Relaxed crystal structures

BiIn4Te3 (R-3m), relaxed in r2SCAN+rVV10:
{"group": "R-3m", "cell": {"a": 4.373, "c": 43.074}, "sites": [["Bi", "3a", 0, 0, 0], ["In", "6c", 0, 0, 0.3745], ["In", "6c", 0, 0, 0.1251], ["Te", "6c", 0, 0, 0.2507], ["Te", "3b", 0, 0, 0.5]]}
